Relaxed crystal structures

SbSe2 (C2/m), relaxed in r2SCAN+D4:
{"group": "C2/m", "cell": {"a": 16.308, "b": 4.065, "c": 12.274, "beta": 125.09}, "sites": [["Sb", "4i", 0.12, 0, 0.4193], ["Sb", "4i", 0.1871, 0, 0.0743], ["Se", "4i", 0.1644, 0, 0.8471], ["Se", "4i", 0.2918, 0, 0.65], ["Se", "4i", 0.4119, 0, 0.4431], ["Se", "4i", 0.4672, 0, 0.0648]]}

GaSbSe (Pbam), relaxed in r2SCAN+D4:
{"group": "Pbam", "cell": {"a": 10.366, "b": 16.457, "c": 3.927}, "sites": [["Sb", "4g", 0.5711, 0.3934, 0], ["Sb", "4h", 0.7224, 0.4711, 0.5], ["Ga", "4g", 0.682, 0.2478, 0], ["Ga", "4h", 0.9044, 0.3607, 0.5], ["Se", "4h", 0.8252, 0.2205, 0.5], ["Se", "4g", 0.0497, 0.3764, 0]]}

Ga4Sb3Se4 (P312), relaxed in r2SCAN+D4:
{"group": "P312", "cell": {"a": 7.397, "c": 13.759}, "sites": [["Ga", "2g", 0, 0, 0.0881], ["Ga", "6l", 0.5005, 0.0022, 0.0884], ["Se", "2i", "2/3", "1/3", 0.1764], ["Se", "6l", 0.1681, 0.3337, 0.1736], ["Sb", "6l", 0.3338, 0.0005, 0.4436]]}

W7Sb8Se14 (P3), relaxed in r2SCAN+D4:
{"group": "P3", "cell": {"a": 8.637, "c": 12.157}, "sites": [["W", "1a", 0, 0, 0], ["W", "3d", 0.2854, 0.8569, -0.0018], ["W", "3d", 0.7139, 0.1427, -0.0022], ["Se", "1b", "1/3", "2/3", 0.1365], ["Se", "3d", 0.1915, 0.2391, 0.1372], ["Se", "3d", 0.4758, 0.0959, 0.1355], ["Se", "1b", "1/3", "2/3", 0.8596], ["Se", "3d", 0.1899, 0.2367, 0.8612], ["Se", "3d", 0.4755, 0.0947, 0.8595], ["Sb", "1a", 0, 0, 0.4364], ["Sb", "3d", 0.5063, -0.0009, 0.4351], ["Sb", "1c", "2/3", "1/3", 0.5612], ["Sb", "3d", 0.1607, 0.3349, 0.562]]}

Ga9Sb7Se9 (P3), relaxed in r2SCAN+D4:
{"group": "P3", "cell": {"a": 11.14, "c": 13.798}, "sites": [["Ga", "1a", 0, 0, 0.0912], ["Ga", "1b", "1/3", "2/3", 0.0884], ["Ga", "1c", "2/3", "1/3", 0.085], ["Ga", "3d", 0.3339, -0.0012, 0.0881], ["Ga", "3d", 0.6672, -0.0002, 0.0882], ["Ga", "1a", 0, 0, 0.9153], ["Ga", "1b", "1/3", "2/3", 0.9116], ["Ga", "1c", "2/3", "1/3", 0.9092], ["Ga", "3d", 0.3349, 0.0002, 0.912], ["Ga", "3d", 0.6667, -0.0007, 0.912], ["Se", "3d", 0.1112, 0.2233, 0.1748], ["Se", "3d", 0.4454, 0.2217, 0.1714], ["Se", "3d", 0.1112, 0.5569, 0.1741], ["Se", "3d", 0.1091, 0.2211, 0.8287], ["Se", "3d", 0.4431, 0.2223, 0.8258], ["Se", "3d", 0.1114, 0.5564, 0.8258], ["Sb", "1a", 0, 0, 0.4405], ["Sb", "3d", 0.2851, 0.8571, 0.443], ["Sb", "3d", 0.7128, 0.1435, 0.4442], ["Sb", "1b", "1/3", "2/3", 0.5569], ["Sb", "3d", 0.1906, 0.2368, 0.5558], ["Sb", "3d", 0.4747, 0.0943, 0.5586]]}

Ga13Sb12Se13 (P3), relaxed in r2SCAN+D4:
{"group": "P3", "cell": {"a": 13.742, "c": 13.87}, "sites": [["Ga", "1a", 0, 0, 0.0878], ["Ga", "3d", 0.0763, 0.308, 0.0893], ["Ga", "3d", 0.1546, 0.6158, 0.0905], ["Ga", "3d", 0.3075, 0.2315, 0.0893], ["Ga", "3d", 0.5383, 0.1539, 0.0909], ["Ga", "1a", 0, 0, 0.9122], ["Ga", "3d", 0.0767, 0.3083, 0.9139], ["Ga", "3d", 0.1546, 0.6162, 0.9148], ["Ga", "3d", 0.3073, 0.2306, 0.9138], ["Ga", "3d", 0.5388, 0.1537, 0.9155], ["Se", "1b", "1/3", "2/3", 0.1734], ["Se", "3d", 0.4104, 0.9744, 0.1721], ["Se", "3d", 0.4866, 0.2824, 0.172], ["Se", "3d", 0.6411, 0.8964, 0.1712], ["Se", "3d", 0.8724, 0.8207, 0.1699], ["Se", "1b", "1/3", "2/3", 0.8322], ["Se", "3d", 0.4117, 0.9742, 0.8333], ["Se", "3d", 0.4873, 0.2815, 0.8338], ["Se", "3d", 0.6409, 0.897, 0.8325], ["Se", "3d", 0.8707, 0.8199, 0.8316], ["Sb", "3d", 0.1632, 0.0001, 0.4524], ["Sb", "3d", 0.6696, -0.0019, 0.4431], ["Sb", "3d", 0.1675, 0.4993, 0.4425], ["Sb", "3d", 0.6665, 0.503, 0.432], ["Sb", "3d", 0.8302, -0.0003, 0.5724], ["Sb", "3d", 0.3381, 0.003, 0.5614], ["Sb", "3d", 0.8299, 0.4965, 0.5519], ["Sb", "3d", 0.3348, 0.5008, 0.5623]]}

Ga6Sb5Se6 (P2), relaxed in r2SCAN+D4:
{"group": "P2", "cell": {"a": 7.375, "b": 19.815, "c": 13.901, "beta": 97.21}, "sites": [["Ga", "2e", 0.0208, 0, 0.0881], ["Ga", "2e", 0.5212, 0.0014, 0.0884], ["Ga", "2e", 0.2737, 0.1683, 0.0881], ["Ga", "2e", 0.7677, 0.1684, 0.0881], ["Ga", "2e", 0.021, 0.3337, 0.0882], ["Ga", "2e", 0.5211, 0.3344, 0.0883], ["Ga", "2e", 0.2683, 0.5017, 0.0882], ["Ga", "2e", 0.7732, 0.5016, 0.088], ["Ga", "2e", 0.0213, 0.6684, 0.0884], ["Ga", "2e", 0.5208, 0.6663, 0.0881], ["Ga", "2e", 0.2701, 0.835, 0.0881], ["Ga", "2e", 0.7713, 0.835, 0.0882], ["Se", "2e", 0.0393, 0.1113, 0.1686], ["Se", "2e", 0.5409, 0.111, 0.1737], ["Se", "2e", 0.2919, 0.2779, 0.1731], ["Se", "2e", 0.7909, 0.2781, 0.1734], ["Se", "2e", 0.0405, 0.4436, 0.1723], ["Se", "2e", 0.5398, 0.4454, 0.1701], ["Se", "2e", 0.2899, 0.6113, 0.1736], ["Se", "2e", 0.7929, 0.6113, 0.173], ["Se", "2e", 0.0406, 0.7785, 0.1726], ["Se", "2e", 0.5397, 0.7771, 0.1698], ["Se", "2e", 0.2923, 0.9448, 0.1731], ["Se", "2e", 0.7904, 0.9445, 0.1734], ["Sb", "2e", 0.3522, 0.007, 0.5597], ["Sb", "2e", 0.3518, 0.2107, 0.5595], ["Sb", "2e", 0.346, 0.4075, 0.5557], ["Sb", "2e", 0.3548, 0.6089, 0.5609], ["Sb", "2e", 0.3455, 0.8099, 0.5553], ["Sb", "2e", 0.8445, 0.1087, 0.5546], ["Sb", "2e", 0.8542, 0.3077, 0.5607], ["Sb", "2e", 0.8484, 0.5106, 0.5574], ["Sb", "2e", 0.8491, 0.7069, 0.5578], ["Sb", "2e", 0.8541, 0.9102, 0.5606]]}

Ga9Sb7Se9 (P3m1), relaxed in r2SCAN+D4:
{"group": "P3m1", "cell": {"a": 3.865, "c": 109.53}, "sites": [["Se", "1a", 0, 0, 0], ["Ga", "1b", "1/3", "2/3", 0.0101], ["Ga", "1b", "1/3", "2/3", 0.0324], ["Se", "1a", 0, 0, 0.0424], ["Se", "1b", "1/3", "2/3", 0.0723], ["Ga", "1c", "2/3", "1/3", 0.0824], ["Ga", "1c", "2/3", "1/3", 0.1046], ["Se", "1b", "1/3", "2/3", 0.1147], ["Se", "1a", 0, 0, 0.1446], ["Ga", "1b", "1/3", "2/3", 0.1547], ["Ga", "1b", "1/3", "2/3", 0.1769], ["Se", "1a", 0, 0, 0.187], ["Se", "1b", "1/3", "2/3", 0.2169], ["Ga", "1c", "2/3", "1/3", 0.2269], ["Ga", "1c", "2/3", "1/3", 0.2492], ["Se", "1b", "1/3", "2/3", 0.2593], ["Se", "1a", 0, 0, 0.2891], ["Ga", "1b", "1/3", "2/3", 0.2992], ["Ga", "1b", "1/3", "2/3", 0.3215], ["Se", "1a", 0, 0, 0.3315], ["Se", "1b", "1/3", "2/3", 0.3614], ["Ga", "1c", "2/3", "1/3", 0.3715], ["Ga", "1c", "2/3", "1/3", 0.3937], ["Se", "1b", "1/3", "2/3", 0.4038], ["Se", "1a", 0, 0, 0.4337], ["Ga", "1b", "1/3", "2/3", 0.4438], ["Ga", "1b", "1/3", "2/3", 0.466], ["Se", "1a", 0, 0, 0.4761], ["Se", "1b", "1/3", "2/3", 0.506], ["Ga", "1c", "2/3", "1/3", 0.516], ["Ga", "1c", "2/3", "1/3", 0.5383], ["Se", "1b", "1/3", "2/3", 0.5484], ["Se", "1a", 0, 0, 0.5782], ["Ga", "1b", "1/3", "2/3", 0.5883], ["Ga", "1b", "1/3", "2/3", 0.6105], ["Se", "1a", 0, 0, 0.6207], ["Sb", "1b", "1/3", "2/3", 0.6526], ["Sb", "1c", "2/3", "1/3", 0.6681], ["Sb", "1a", 0, 0, 0.7025], ["Sb", "1b", "1/3", "2/3", 0.718], ["Sb", "1c", "2/3", "1/3", 0.7525], ["Sb", "1a", 0, 0, 0.768], ["Sb", "1b", "1/3", "2/3", 0.8026], ["Sb", "1c", "2/3", "1/3", 0.8181], ["Sb", "1a", 0, 0, 0.8526], ["Sb", "1b", "1/3", "2/3", 0.8681], ["Sb", "1c", "2/3", "1/3", 0.9027], ["Sb", "1a", 0, 0, 0.9182], ["Sb", "1b", "1/3", "2/3", 0.9526], ["Sb", "1c", "2/3", "1/3", 0.9681]]}

Ga9Sb7Se9 (R3), relaxed in r2SCAN+D4:
{"group": "R3", "cell": {"a": 11.139, "c": 41.398}, "sites": [["Ga", "9b", 0.8883, 0.7786, 0.0294], ["Ga", "9b", 0.5561, 0.778, 0.0301], ["Ga", "9b", 0.8892, 0.4458, 0.0289], ["Ga", "9b", 0.888, 0.7781, 0.9706], ["Ga", "9b", 0.5562, 0.7788, 0.9714], ["Ga", "9b", 0.8886, 0.4447, 0.9703], ["Se", "9b", 0.1116, 0.2215, 0.0583], ["Se", "9b", 0.4448, 0.2209, 0.0572], ["Se", "9b", 0.11, 0.5555, 0.0581], ["Se", "9b", 0.1128, 0.223, 0.9422], ["Se", "9b", 0.4438, 0.2215, 0.9419], ["Se", "9b", 0.1125, 0.5552, 0.9429], ["Sb", "3a", 0, 0, 0.1469], ["Sb", "9b", 0.2849, 0.8569, 0.1477], ["Sb", "9b", 0.7127, 0.1433, 0.1481], ["Sb", "3a", 0, 0, 0.5191], ["Sb", "9b", 0.1907, 0.2367, 0.1854], ["Sb", "9b", 0.4747, 0.0944, 0.1862]]}
